Relaxed structures: TaC on AlSb(110)

The contact is strained to fit the semiconductor's face, in one or more orientations, and the learned potential PET-MAD chose the terminations. DFT then relaxed each cell, with the semiconductor's middle held.

A periodic cell with two interfaces (Al27C29Sb24Ta32), relaxed in r2SCAN:
112
Lattice="4.3701 6.1803 0 -4.3701 6.1803 0 -0.0042 4.8395 39.2835" pbc="T T T"
Al 0 6.18 1.093
Sb -2.185 7.725 1.093
Sb 2.185 7.725 1.093
Al 0 12.361 1.093
Sb 0 4.635 3.278
Al -2.185 9.27 3.278
Al 2.185 9.27 3.278
Sb 0 10.816 3.278
Al 0 6.18 5.463
Sb -2.185 7.725 5.463
Sb 2.185 7.725 5.463
Al 0 12.361 5.463
Sb -0.016 4.593 7.577
Sb 0.014 10.773 7.577
Al 2.184 9.224 7.716
Al -2.187 9.28 7.673
Al -0.04 6.263 9.612
Al 0.043 12.443 9.612
Sb -2.184 7.834 9.927
Sb 2.186 7.685 9.956
Sb -0.459 4.741 11.766
Sb 0.447 10.914 11.766
Al 2.179 4.769 12.576
Al -2.194 7.563 12.742
Al 2.181 8.183 12.711
C 2.177 6.358 13.872
C -2.191 9.385 13.888
Ta 0.104 3.2 14.072
Ta 0.095 6.364 14.087
Ta -0.116 9.381 14.071
Ta -0.113 12.545 14.082
C -0.022 4.783 15.525
C 0.007 10.965 15.524
C -0.007 7.883 15.602
Ta 2.176 7.853 15.647
Ta -2.192 10.973 15.598
C -0.005 14.064 15.593
Ta -2.191 7.909 15.657
Ta 2.176 10.973 15.734
Ta -0.019 3.256 17.14
Ta -0.02 6.321 17.148
Ta 0.007 9.44 17.148
Ta 0.004 12.509 17.138
C -2.195 6.32 17.189
C 2.182 6.338 17.187
C -2.195 9.424 17.188
C 2.181 9.439 17.183
C 0 4.792 18.783
Ta -2.185 7.851 18.76
C -0.007 7.884 18.771
Ta 2.172 7.917 18.765
Ta -2.194 10.961 18.795
C -0.012 10.975 18.779
Ta 2.183 10.967 18.804
C -0.005 14.06 18.782
Ta -0.016 3.246 20.387
C -2.188 6.341 20.384
C 2.178 6.338 20.369
Ta -0.01 6.354 20.384
C -2.191 9.432 20.376
Ta 0.004 9.416 20.394
C 2.181 9.426 20.394
Ta 0.002 12.505 20.403
C 0.002 4.794 21.958
Ta -2.174 7.9 21.996
C -0.004 7.873 21.957
Ta 2.164 7.888 22.001
Ta -2.19 10.982 22.016
C -0.011 10.981 21.974
Ta 2.179 10.98 21.994
C -0.004 14.047 21.96
Ta -0.005 3.248 23.532
Ta -0.004 6.319 23.497
Ta -0.002 9.47 23.485
C -2.198 6.349 23.571
C 2.183 6.351 23.585
C -2.186 9.42 23.592
C 2.182 9.422 23.582
Ta -0.007 12.521 23.569
Ta -2.263 7.886 25.101
Ta 2.255 7.891 25.099
Ta -2.199 10.944 25.06
Ta 2.195 10.949 25.061
C -0.003 4.805 25.221
C -0.004 10.955 25.242
C -0.006 14.106 25.289
Al -0.014 6.615 26.239
Al 0.006 9.332 26.462
Al -0.003 12.498 26.486
Al 0.021 3.344 26.57
Sb -2.272 12.33 27.767
Sb 2.252 12.317 27.775
Sb -0.005 9.539 29.296
Sb -0.004 15.617 29.335
Al -2.154 8.011 29.663
Al 2.146 8.015 29.663
Al -0.004 4.82 31.581
Al -0.004 10.998 31.585
Sb -2.19 12.529 31.705
Sb 2.183 12.529 31.707
Al -2.189 7.93 33.821
Al 2.181 7.93 33.821
Sb -0.004 9.475 33.821
Sb -0.004 15.655 33.821
Al -0.004 4.84 36.006
Al -0.004 11.02 36.006
Sb -2.189 12.565 36.006
Sb 2.181 12.565 36.006
Al -2.189 7.93 38.191
Al 2.181 7.93 38.191
Sb -0.004 9.475 38.191
Sb -0.004 15.655 38.191

A periodic cell with two interfaces (Al39C40Sb39Ta48), relaxed in r2SCAN:
166
Lattice="0 6.1803 0 -13.1104 0 0 0.4474 -1.6821 41.1617" pbc="T T T"
Al -8.74 0 1.093
Al -4.37 0 1.093
Al 0 0 1.093
Sb -10.925 1.545 1.093
Sb -6.555 1.545 1.093
Sb -2.185 1.545 1.093
Al -10.925 3.09 3.278
Al -6.555 3.09 3.278
Al -2.185 3.09 3.278
Sb -8.74 4.635 3.278
Sb -4.37 4.635 3.278
Sb 0 4.635 3.278
Al -8.74 0 5.463
Al -4.37 0 5.463
Al 0 0 5.463
Sb -10.925 1.545 5.463
Sb -6.555 1.545 5.463
Sb -2.185 1.545 5.463
Al -10.906 3.144 7.611
Al -6.588 3.152 7.6
Sb -4.353 4.551 7.602
Sb -0.024 4.56 7.612
Al -2.186 2.966 7.72
Sb -8.748 4.743 7.7
Al -12.884 -0.064 9.73
Al -4.598 -0.064 9.708
Al -8.749 0.261 9.819
Sb -2.188 1.174 9.781
Sb -6.497 1.763 9.85
Sb -10.992 1.773 9.876
Al -2.336 2.519 12.023
Sb -8.744 5.255 12.211
Sb -5.304 5.261 12.241
Sb -12.216 5.246 12.258
Al -5.506 2.195 12.441
Al -12.002 2.195 12.483
C -8.755 2.193 13.935
Ta -10.264 0.697 14.046
Ta -7.238 0.701 14.046
C -2.206 2.124 14.033
Ta -10.272 3.685 14.031
Ta -7.221 3.673 14.037
Ta -0.723 3.741 14.038
Ta -3.716 3.767 14.038
C -2.207 5.306 14.02
Ta -3.716 0.614 14.067
Ta -0.692 0.614 14.069
C -10.398 0.643 16.137
C -7.119 0.643 16.137
C -10.398 3.724 16.133
C -7.118 3.724 16.14
C -3.837 0.636 16.167
C -0.578 0.636 16.172
Ta -12.065 2.187 16.157
Ta -8.759 2.189 16.212
Ta -5.448 2.185 16.169
Ta -2.217 2.197 16.229
C -3.84 3.724 16.176
C -0.576 3.723 16.17
Ta -12.024 5.268 16.16
Ta -8.761 5.272 16.171
Ta -5.492 5.27 16.166
Ta -2.212 5.262 16.251
Ta -10.422 0.637 18.316
Ta -7.104 0.636 18.308
C -5.481 2.181 18.35
Ta -10.423 3.731 18.325
Ta -7.107 3.728 18.316
C -8.763 5.273 18.342
Ta -3.854 0.636 18.372
Ta -0.539 0.635 18.361
C -12.041 2.182 18.352
C -8.762 2.18 18.379
C -2.204 2.184 18.415
Ta -3.865 3.731 18.375
Ta -0.55 3.727 18.355
C -12.04 5.274 18.352
C -5.481 5.273 18.35
C -2.203 5.273 18.431
C -10.393 0.636 20.547
C -10.394 3.733 20.54
C -7.12 0.632 20.56
C -3.854 0.636 20.564
C -0.561 0.638 20.619
Ta -12.05 2.188 20.625
Ta -8.725 2.189 20.574
Ta -5.518 2.186 20.61
Ta -2.178 2.192 20.637
C -7.124 3.733 20.56
C -3.852 3.729 20.577
C -0.564 3.726 20.621
Ta -12.059 5.262 20.627
Ta -8.725 5.266 20.573
Ta -5.519 5.265 20.617
Ta -2.186 5.264 20.633
Ta -10.392 0.649 22.727
Ta -3.845 0.668 22.738
Ta -10.368 3.704 22.729
Ta -7.127 3.7 22.741
C -12.025 -0.91 22.811
C -8.748 -0.907 22.777
C -5.479 -0.909 22.801
C -2.22 -0.897 22.845
Ta -0.576 0.65 22.793
Ta -7.138 0.667 22.803
C -12.025 2.175 22.812
C -8.76 2.175 22.772
C -5.479 2.181 22.808
C -2.208 2.176 22.846
Ta -3.823 3.699 22.768
Ta -0.574 3.716 22.802
Ta -11.853 -0.939 24.9
Ta -8.801 -0.901 24.882
Ta -5.442 -0.912 24.884
Ta -2.414 -0.903 24.944
C -10.336 0.587 24.946
Ta -11.854 2.205 24.935
Ta -8.826 2.177 24.911
C -7.081 0.623 25.042
C -3.923 0.602 24.982
Ta -5.461 2.156 24.958
Ta -2.393 2.194 24.993
C -10.363 3.759 24.992
C -3.907 3.759 25.087
Al -0.593 0.639 26.486
Sb -0.488 3.727 26.635
Sb -7.257 3.743 26.791
Al -10.396 0.937 26.963
Al -7.434 0.858 26.996
Sb -3.874 2.301 27.552
Al -3.872 4.565 28.989
Sb -1.733 0.094 29.05
Sb -10.507 -0.449 29.195
Sb -6.092 0.009 29.2
Al 0.206 4.461 29.219
Al -8.124 4.466 29.291
Al -10.494 1.294 31.277
Al -1.798 1.458 31.342
Sb -12.663 2.875 31.332
Sb -3.901 3.119 31.319
Al -6.024 1.505 31.397
Sb -8.309 2.853 31.371
Sb -10.485 -0.156 33.519
Sb -6.105 -0.134 33.513
Sb -1.732 -0.126 33.505
Al -12.667 4.48 33.497
Al -8.298 4.489 33.506
Al -3.912 4.531 33.551
Al -10.478 1.408 35.699
Al -6.108 1.408 35.699
Al -1.738 1.408 35.699
Sb -12.663 2.953 35.699
Sb -8.293 2.953 35.699
Sb -3.923 2.953 35.699
Sb -10.478 -0.137 37.884
Sb -6.108 -0.137 37.884
Sb -1.738 -0.137 37.884
Al -12.663 4.498 37.884
Al -8.293 4.498 37.884
Al -3.923 4.498 37.884
Al -10.478 1.408 40.069
Al -6.108 1.408 40.069
Al -1.738 1.408 40.069
Sb -12.663 2.953 40.069
Sb -8.293 2.953 40.069
Sb -3.923 2.953 40.069

A periodic cell with two interfaces (Al41C42Sb39Ta49), relaxed in r2SCAN:
171
Lattice="4.3701 6.1803 0 -8.7402 6.1803 0 -4.1299 3.1661 40.9806" pbc="T T T"
Al -4.37 6.18 1.093
Al 0 6.18 1.093
Sb -6.555 7.725 1.093
Sb -2.185 7.725 1.093
Sb 2.185 7.725 1.093
Al -4.37 12.361 1.093
Al -2.185 3.09 3.278
Sb -4.37 4.635 3.278
Sb 0 4.635 3.278
Al -6.555 9.27 3.278
Al -2.185 9.27 3.278
Sb -4.37 10.815 3.278
Al -4.37 6.18 5.463
Al 0 6.18 5.463
Sb -6.555 7.725 5.463
Sb -2.185 7.725 5.463
Sb 2.185 7.725 5.463
Al -4.37 12.361 5.463
Al -2.166 3.134 7.594
Al -6.569 9.31 7.562
Sb -4.346 10.765 7.627
Sb -4.375 4.627 7.665
Sb 0.006 4.692 7.681
Al -2.17 9.187 7.776
Sb -6.547 7.6 9.582
Sb -2.121 1.567 9.741
Al 0.002 6.319 9.833
Al -4.379 12.314 9.795
Al -4.289 6.16 9.877
Sb -2.187 7.807 10.144
Al -6.685 9.39 11.462
Al -2.044 3.287 11.743
Sb -4.424 10.664 11.916
Sb -4.384 4.545 12.036
Sb 0.058 4.88 12.093
Al -2.184 9.27 12.759
Sb -6.568 7.424 13.352
Sb -2 2.171 14.131
Ta -7.221 9.906 14.331
Sb -2.74 6.707 14.364
Al -5.524 5.383 14.531
Al -4.021 10.98 14.552
Al -0.11 7.667 14.693
C -5.728 10.335 15.704
Ta -7.975 7.357 15.844
Ta -4.991 8.303 15.803
Ta -2.074 9.301 15.802
C -8.61 9.377 15.761
Ta -3.537 4.026 15.862
Ta -0.636 5.17 15.876
Ta -6.468 12.344 15.871
Ta -1.321 2.619 17.348
C -2.1 4.65 17.333
C -6.439 7.77 17.302
C -3.542 8.804 17.331
C -0.63 9.807 17.339
Ta -5.746 5.708 17.399
C 0.822 5.675 17.378
Ta -2.817 6.734 17.403
Ta -7.154 9.824 17.421
Ta -4.295 10.858 17.359
C -5.021 12.915 17.353
Ta 0.1 7.732 17.461
Ta -3.546 4.153 18.9
Ta -0.653 5.185 18.919
C -4.271 6.205 18.916
Ta -7.902 7.229 18.898
C -1.379 7.243 18.948
Ta -4.992 8.253 18.886
C -8.655 9.301 18.95
Ta -2.078 9.303 18.886
C -2.799 11.362 18.937
Ta -6.463 12.417 18.921
C 1.543 8.276 18.963
C -5.702 10.341 18.954
Ta -1.368 2.604 20.537
C -2.095 4.664 20.533
Ta -5.711 5.715 20.527
Ta -2.822 6.728 20.532
Ta 0.071 7.739 20.543
C -6.454 7.764 20.52
C -3.543 8.798 20.541
Ta -7.187 9.816 20.548
C -0.649 9.811 20.538
Ta -4.259 10.854 20.512
C -7.903 11.876 20.544
C -4.996 12.907 20.538
Ta -3.534 4.143 22.141
Ta -0.643 5.178 22.137
C -4.284 6.207 22.145
C -1.37 7.248 22.147
C 1.553 8.267 22.149
Ta -7.894 7.245 22.158
Ta -5.033 8.272 22.158
C -8.636 9.303 22.153
Ta -2.093 9.31 22.173
C -5.716 10.343 22.157
C -2.815 11.359 22.154
Ta -6.442 12.399 22.167
C -2.094 4.662 23.713
C -6.46 7.763 23.745
C -3.558 8.785 23.747
C -0.626 9.828 23.727
C -7.925 11.86 23.737
C -4.971 12.921 23.73
Ta -5.742 5.719 23.794
Ta -2.823 6.713 23.755
Ta 0.097 7.75 23.767
Ta -10.096 8.801 23.782
Ta -7.185 9.802 23.78
Ta -4.276 10.853 23.814
Ta -3.593 4.139 25.264
Ta -0.59 5.179 25.296
C -4.271 6.196 25.34
C -1.403 7.212 25.31
Ta -7.942 7.257 25.283
Ta -4.972 8.272 25.276
C 1.584 8.292 25.34
Ta -2.093 9.288 25.341
Ta -6.409 12.406 25.313
C -8.645 9.313 25.351
C -5.733 10.317 25.394
C -2.805 11.368 25.395
Ta 0.101 7.704 26.735
Ta -2.858 6.758 26.805
Ta -5.681 5.574 26.875
Ta -10.055 8.763 26.867
Ta -7.218 9.929 26.878
Ta -4.277 10.875 26.916
C -7.927 11.892 26.892
C -3.571 8.761 27.001
C -0.552 9.812 26.989
C -5.008 12.947 27.049
Al -1.957 8.939 28.24
Al -7.846 7.543 28.252
Al -4.977 7.928 28.277
Al -6.657 12.633 28.26
Sb -1.786 4.896 28.704
Al -3.635 3.085 28.823
Sb -2.619 11.162 29.381
Sb -6.124 10.308 29.468
Sb -4.11 7.687 30.987
Al -1.876 6.166 31.08
Sb -8.503 7.889 31.057
Sb 0.222 7.879 31.132
Al -6.301 12.522 31.19
Al -6.378 6.373 31.542
Al -4.164 9.266 33.24
Sb -1.932 4.722 33.329
Al -8.502 9.367 33.318
Sb -6.307 10.893 33.333
Al -4.099 3.166 33.353
Sb -1.966 10.78 33.458
Al -6.315 6.256 35.518
Al -1.945 6.256 35.518
Sb -8.5 7.801 35.518
Sb -4.13 7.801 35.518
Al -6.315 12.437 35.518
Sb -8.5 13.982 35.518
Al -4.13 3.166 37.703
Sb -6.315 4.711 37.703
Al -8.5 9.346 37.703
Al -4.13 9.346 37.703
Sb -10.685 10.892 37.703
Sb -6.315 10.891 37.703
Al -6.315 6.256 39.888
Al -1.945 6.256 39.888
Sb -8.5 7.801 39.888
Sb -4.13 7.801 39.888
Al -6.315 12.437 39.888
Sb -8.5 13.982 39.888
